Relaxed surfaces of LuN6Sc2Zr2Cs (P63/mmc)

Miller indices refer to the conventional cell with roughly a = 3.3 Å, c = 35.3 Å. A slab's termination, or an adsorbate's site, needn't be the most stable one. Unless it was free, the lattice is the bulk crystal's, which may come from another functional.

A (0001) slab (4 Cs, 4 Lu, 24 N, 8 Sc and 8 Zr atoms), relaxed in r2SCAN with the first 38 atoms held:
48
Lattice="3.2952 0 0 0 5.7074 0 0 0 51.5863" pbc="T T F"
N 0 0 13.069
N 1.648 2.854 13.069
Sc 1.648 0.951 14.332
Sc 0 3.805 14.332
N 0 1.902 15.621
N 1.648 4.756 15.621
Lu 0 0 16.992
Lu 1.648 2.854 16.992
N 1.648 0.951 18.362
N 0 3.805 18.362
Sc 0 1.902 19.651
Sc 1.648 4.756 19.651
N 0 0 20.914
N 1.648 2.854 20.914
Zr 1.648 0.951 22.355
Zr 0 3.805 22.355
N 0 1.902 23.319
N 1.648 4.756 23.319
Cs 0 0 25.793
Cs 1.648 2.854 25.793
N 0 1.902 28.267
N 1.648 4.756 28.267
Zr 1.648 0.951 29.231
Zr 0 3.805 29.231
N 0 0 30.672
N 1.648 2.854 30.672
Sc 0 1.902 31.935
Sc 1.648 4.756 31.935
N 1.648 0.951 33.224
N 0 3.805 33.224
Lu 0 0 34.595
Lu 1.648 2.854 34.595
N 0 1.902 35.966
N 1.648 4.756 35.966
Sc 1.648 0.951 37.255
Sc 0 3.805 37.255
N 0 0 38.517
N 1.648 2.854 38.517
Cs 0 5.586 8.467
N 1.648 0.924 10.645
N 0 3.83 10.698
Zr 0 1.916 11.577
Zr 1.648 4.742 11.67
Zr 0 1.888 39.917
Zr 1.648 4.77 40.009
N 1.648 0.977 40.889
N 0 3.777 40.941
Cs 1.648 2.732 43.12

A (10-10) slab (8 Cs, 8 Lu, 48 N, 16 Sc and 16 Zr atoms), relaxed in r2SCAN with the first 32 atoms held:
96
Lattice="3.2952 0 0 0 35.2063 0 0 0 26.8436" pbc="T T F"
N 0 1.371 11.995
Zr 0 5.364 11.995
Zr 0 12.239 11.995
N 0 16.232 11.995
Sc 0 20.263 11.995
N 0 23.931 11.995
N 0 28.878 11.995
Sc 0 32.546 11.995
Sc 1.648 2.66 12.946
N 1.648 6.328 12.946
N 1.648 11.275 12.946
Sc 1.648 14.943 12.946
N 1.648 18.974 12.946
Zr 1.648 22.967 12.946
Zr 1.648 29.843 12.946
N 1.648 33.835 12.946
Lu 0 0 13.897
N 0 3.922 13.897
Cs 0 8.802 13.897
N 0 13.681 13.897
Lu 0 17.603 13.897
N 0 21.526 13.897
Cs 0 26.405 13.897
N 0 31.284 13.897
N 1.648 1.371 14.849
Zr 1.648 5.364 14.849
Zr 1.648 12.239 14.849
N 1.648 16.232 14.849
Sc 1.648 20.263 14.849
N 1.648 23.931 14.849
N 1.648 28.878 14.849
Sc 1.648 32.546 14.849
Cs 0 26.405 7.546
Cs 0 8.802 7.794
Lu 0 0.004 8.398
Lu 0 17.599 8.398
N 0 4.026 8.558
N 0 13.577 8.558
N 0 21.43 8.646
N 0 31.38 8.646
N 1.648 1.131 9.114
N 1.648 16.472 9.114
Zr 1.648 5.116 9.235
Zr 1.648 12.487 9.235
N 1.648 24.204 9.188
N 1.648 28.606 9.188
Sc 1.648 20.52 9.344
Sc 1.648 32.289 9.344
Zr 0 23.174 9.88
Zr 0 29.636 9.88
Sc 0 2.646 10.024
Sc 0 14.957 10.024
N 0 6.395 10.12
N 0 11.208 10.12
N 0 18.869 10.089
N 0 33.94 10.089
Cs 1.648 8.802 10.917
Cs 1.648 26.405 10.914
N 1.648 3.899 11.026
N 1.648 13.705 11.026
Lu 1.648 17.622 11.113
Lu 1.648 35.187 11.113
N 1.648 21.467 11.221
N 1.648 31.343 11.221
Sc 0 2.635 15.677
Sc 0 14.969 15.677
Zr 0 22.951 15.655
Zr 0 29.858 15.655
N 0 18.942 15.785
N 0 33.868 15.785
N 0 6.366 15.936
N 0 11.237 15.936
N 1.648 3.862 16.506
N 1.648 13.742 16.506
N 1.648 21.638 16.705
N 1.648 31.172 16.705
Lu 1.648 0.018 16.895
Lu 1.648 17.586 16.895
Cs 1.648 8.802 17.385
Cs 1.648 26.405 17.406
Zr 0 5.141 17.647
Zr 0 12.462 17.647
Sc 0 20.051 17.628
Sc 0 32.759 17.628
N 0 1.64 17.703
N 0 15.963 17.703
N 0 23.764 17.93
N 0 29.045 17.93
N 1.648 19.167 18.32
N 1.648 33.642 18.32
Sc 1.648 2.714 18.384
Sc 1.648 14.89 18.384
Zr 1.648 22.685 18.394
Zr 1.648 30.124 18.394
N 1.648 4.801 18.872
N 1.648 12.802 18.872

A (10-12) slab (8 Cs, 8 Lu, 48 N, 16 Sc and 16 Zr atoms), relaxed in r2SCAN with the first 36 atoms held:
96
Lattice="3.2952 0 0 0 35.6659 0 0 0 27.7949" pbc="T T F"
N 1.648 14.958 11.8
N 0 9.912 11.946
Zr 1.648 28.697 12.1
N 0 35.497 12.239
Sc 1.648 18.936 12.445
Cs 1.648 7.318 12.489
Sc 0 13.533 12.533
Cs 0 25.151 12.489
N 1.648 32.638 12.739
Zr 0 3.772 12.878
N 1.648 22.557 13.032
N 0 17.512 13.178
N 1.648 12.134 13.27
N 0 29.967 13.27
Sc 1.648 0.951 13.384
Zr 0 21.453 13.817
N 1.648 27.441 13.824
Lu 1.648 16.006 13.897
Lu 0 33.839 13.897
N 1.648 4.572 13.971
Zr 0 10.56 13.978
Sc 1.648 31.062 14.411
N 0 2.045 14.525
N 1.648 19.878 14.525
N 0 14.501 14.617
N 1.648 9.456 14.763
Zr 0 28.24 14.917
N 1.648 35.04 15.056
Cs 0 6.862 15.306
Sc 1.648 13.076 15.35
Sc 0 18.48 15.262
Cs 1.648 24.694 15.306
N 0 32.182 15.556
Zr 1.648 3.316 15.695
N 0 22.1 15.849
N 1.648 17.055 15.995
Cs 1.648 22.989 7.736
N 1.648 29.896 8.196
Lu 0 34.863 8.379
N 0 13.909 8.533
Zr 0 11.893 8.584
N 1.648 10.712 8.951
Sc 1.648 31.821 9.011
Cs 0 8.151 9.147
N 0 3.013 9.261
N 1.648 20.596 9.28
Zr 0 29.277 9.311
N 1.648 0.056 9.383
N 0 33.053 9.665
Sc 1.648 14.062 9.824
Sc 0 19.505 9.805
Zr 1.648 4.007 10.116
N 0 23.051 10.249
Sc 0 1.454 10.51
N 1.648 17.907 10.545
N 0 12.511 10.658
N 1.648 30.526 10.665
Zr 1.648 21.993 10.921
N 0 28.016 10.932
Lu 0 16.618 11.131
N 0 5.071 11.195
Lu 1.648 34.318 11.158
Zr 1.648 11.054 11.29
N 1.648 2.474 11.668
Sc 0 31.46 11.759
N 0 20.278 11.887
N 0 11.804 15.958
N 1.648 29.39 16.006
Sc 0 0.491 16.1
Zr 1.648 21.021 16.472
Lu 0 15.462 16.646
N 0 26.844 16.637
Lu 1.648 33.341 16.826
N 0 4.078 16.872
Zr 1.648 9.896 16.942
N 1.648 1.566 17.097
N 0 19.419 17.412
Sc 0 30.676 17.448
N 0 8.76 17.474
N 1.648 14.224 17.548
Zr 1.648 27.993 17.605
Sc 1.648 17.924 17.933
N 0 34.852 17.892
Sc 0 12.392 18.009
N 1.648 31.664 18.055
Zr 0 2.695 18.434
N 1.648 11.381 18.487
N 0 28.786 18.603
Sc 1.648 0.129 18.741
Cs 0 24.289 18.726
N 0 16.56 18.762
N 1.648 21.605 18.763
Cs 1.648 6.921 19.045
Zr 0 20.48 19.182
Lu 1.648 15.254 19.393
N 1.648 2.115 19.565

A (10-11) slab (8 Cs, 8 Lu, 48 N, 16 Sc and 16 Zr atoms), relaxed in r2SCAN with the first 37 atoms held:
96
Lattice="3.2952 0 0 1.6476 35.3218 0 0 0 27.606" pbc="T T F"
Sc 3.295 19.889 11.683
N 1.648 10.854 11.905
Lu 1.648 34.861 11.942
N 3.295 23.545 11.979
Sc 1.648 14.51 12.201
N 3.295 3.448 12.259
N 3.295 28.477 12.379
N 1.648 18.528 12.527
Cs 3.295 8.312 12.653
Sc 3.295 32.133 12.675
Zr 1.648 22.508 12.849
N 1.648 0.828 13.001
N 3.295 13.175 13.047
Zr 1.648 4.808 13.323
Lu 3.295 17.085 13.364
Zr 1.648 29.361 13.405
N 3.295 20.994 13.681
N 1.648 33.341 13.727
Zr 1.648 11.661 13.879
Sc 3.295 2.036 14.053
Cs 3.295 25.857 14.075
N 1.648 15.641 14.201
N 3.295 5.692 14.349
Sc 1.648 19.659 14.527
N 3.295 30.721 14.469
N 3.295 10.624 14.749
N 1.648 23.315 14.823
Lu 3.295 34.63 14.786
Sc 3.295 14.28 15.045
N 1.648 3.218 15.103
N 1.648 28.246 15.223
N 3.295 18.297 15.371
Cs 1.648 8.081 15.497
Sc 1.648 31.902 15.519
Zr 3.295 22.277 15.694
N 3.295 0.598 15.845
N 1.648 12.944 15.891
Cs 3.295 29.47 7.089
Cs 1.648 7.849 8.041
Sc 3.295 3.687 8.251
Zr 1.648 12.109 8.47
N 3.295 5.614 8.551
N 1.648 15.895 8.84
N 1.648 22.36 8.808
N 3.295 11.061 8.92
Sc 1.648 20.218 9.072
N 3.295 31.344 9.112
Lu 3.295 35.243 9.249
Sc 3.295 14.93 9.403
N 1.648 3.516 9.518
N 1.648 28.741 9.521
N 3.295 19.058 9.652
Sc 1.648 32.205 9.946
N 3.295 0.929 10.126
N 1.648 13.213 10.129
Zr 3.295 22.609 10.062
Lu 1.648 17.354 10.372
Zr 3.295 5.165 10.543
Zr 3.295 29.584 10.463
Cs 1.648 26.231 10.671
N 3.295 33.746 10.796
N 1.648 21.163 11.022
Zr 3.295 11.831 11.149
Sc 1.648 2.331 11.219
N 3.295 15.868 11.371
N 1.648 5.984 11.545
N 1.648 31.025 11.723
Zr 3.295 4.563 16.079
Lu 1.648 16.846 16.141
Zr 3.295 29.15 16.178
N 1.648 20.715 16.551
N 3.295 33.09 16.598
Zr 3.295 11.317 16.833
Sc 1.648 1.677 16.905
N 3.295 15.499 17.064
N 1.648 30.451 17.092
N 1.648 5.391 17.217
Sc 3.295 19.415 17.409
N 1.648 10.306 17.557
Cs 1.648 25.573 17.597
N 3.295 23.068 17.653
Lu 1.648 34.532 17.712
Sc 1.648 13.832 17.766
N 3.295 3.201 18.015
N 1.648 17.816 18.221
N 1.648 0.352 18.343
N 3.295 28.347 18.318
Sc 3.295 31.724 18.256
Zr 1.648 21.801 18.441
N 3.295 12.859 18.479
Zr 1.648 4.193 18.73
Lu 3.295 16.651 18.85
N 3.295 20.641 19.023
Zr 1.648 29.345 18.984
N 1.648 31.308 19.483
Cs 3.295 10.481 20.062

A (10-12) slab (8 Cs, 8 Lu, 48 N, 16 Sc and 16 Zr atoms), relaxed in r2SCAN with the first 36 atoms held:
96
Lattice="3.2952 0 0 0 35.6659 0 0 0 27.7354" pbc="T T F"
N 0 12.591 11.832
N 1.648 30.424 11.832
Sc 0 1.408 11.946
Zr 1.648 21.91 12.379
N 0 27.897 12.386
N 0 5.029 12.533
Zr 1.648 11.016 12.54
Lu 0 16.463 12.459
Lu 1.648 34.296 12.459
Sc 0 31.518 12.973
N 1.648 2.502 13.087
N 0 20.335 13.087
N 1.648 14.958 13.179
N 0 9.912 13.325
Zr 1.648 28.697 13.479
N 0 35.497 13.618
Sc 1.648 18.936 13.824
Cs 1.648 7.318 13.868
Sc 0 13.533 13.912
Cs 0 25.151 13.868
N 1.648 32.638 14.118
Zr 0 3.772 14.257
N 1.648 22.557 14.411
N 1.648 12.134 14.648
N 0 17.512 14.557
N 0 29.967 14.648
Sc 1.648 0.951 14.763
Zr 0 21.453 15.196
N 1.648 27.441 15.203
N 1.648 4.572 15.35
Lu 1.648 16.006 15.276
Lu 0 33.839 15.276
Zr 0 10.56 15.357
Sc 1.648 31.062 15.79
N 0 2.045 15.904
N 1.648 19.878 15.904
Cs 0 29.408 7.091
N 1.648 21.93 8.297
Sc 1.648 19.799 8.479
Zr 0 4.439 8.805
N 1.648 33.662 8.754
N 0 18.588 8.932
Sc 1.648 1.776 9.336
N 1.648 12.904 9.343
N 0 30.88 9.358
N 1.648 5.338 9.526
N 1.648 28.359 9.499
Zr 0 22.118 9.559
Lu 0 34.486 9.613
Lu 1.648 16.907 9.688
Zr 0 11.73 9.856
Sc 1.648 31.87 10.08
N 0 2.937 10.22
N 0 15.601 10.409
Cs 1.648 25.787 10.415
Cs 0 8.014 10.471
N 1.648 10.378 10.527
N 1.648 20.641 10.486
Zr 0 29.181 10.545
N 1.648 0.451 10.769
Sc 1.648 14.078 11.025
Sc 0 19.352 11.143
N 0 33.177 11.401
N 0 22.994 11.464
Zr 1.648 4.217 11.592
N 1.648 17.932 11.737
N 0 14.537 15.998
Zr 0 28.252 16.143
N 1.648 9.476 16.271
N 1.648 34.958 16.334
Sc 1.648 13.117 16.592
Sc 0 18.391 16.711
N 0 32.019 16.967
Zr 1.648 3.288 17.19
N 0 11.829 17.25
N 0 22.091 17.208
Cs 0 6.682 17.32
N 1.648 16.868 17.327
Cs 1.648 24.455 17.265
N 1.648 29.533 17.515
Sc 0 0.599 17.655
Zr 1.648 20.739 17.879
Lu 0 15.562 18.048
Lu 1.648 33.649 18.122
N 0 4.11 18.236
Zr 1.648 10.351 18.177
N 0 27.131 18.21
N 1.648 1.589 18.377
N 0 19.566 18.393
Sc 0 30.693 18.4
N 1.648 13.882 18.804
Zr 1.648 28.03 18.93
N 0 34.474 18.982
Sc 0 12.67 19.256
N 0 10.54 19.438
Cs 1.648 3.061 20.645
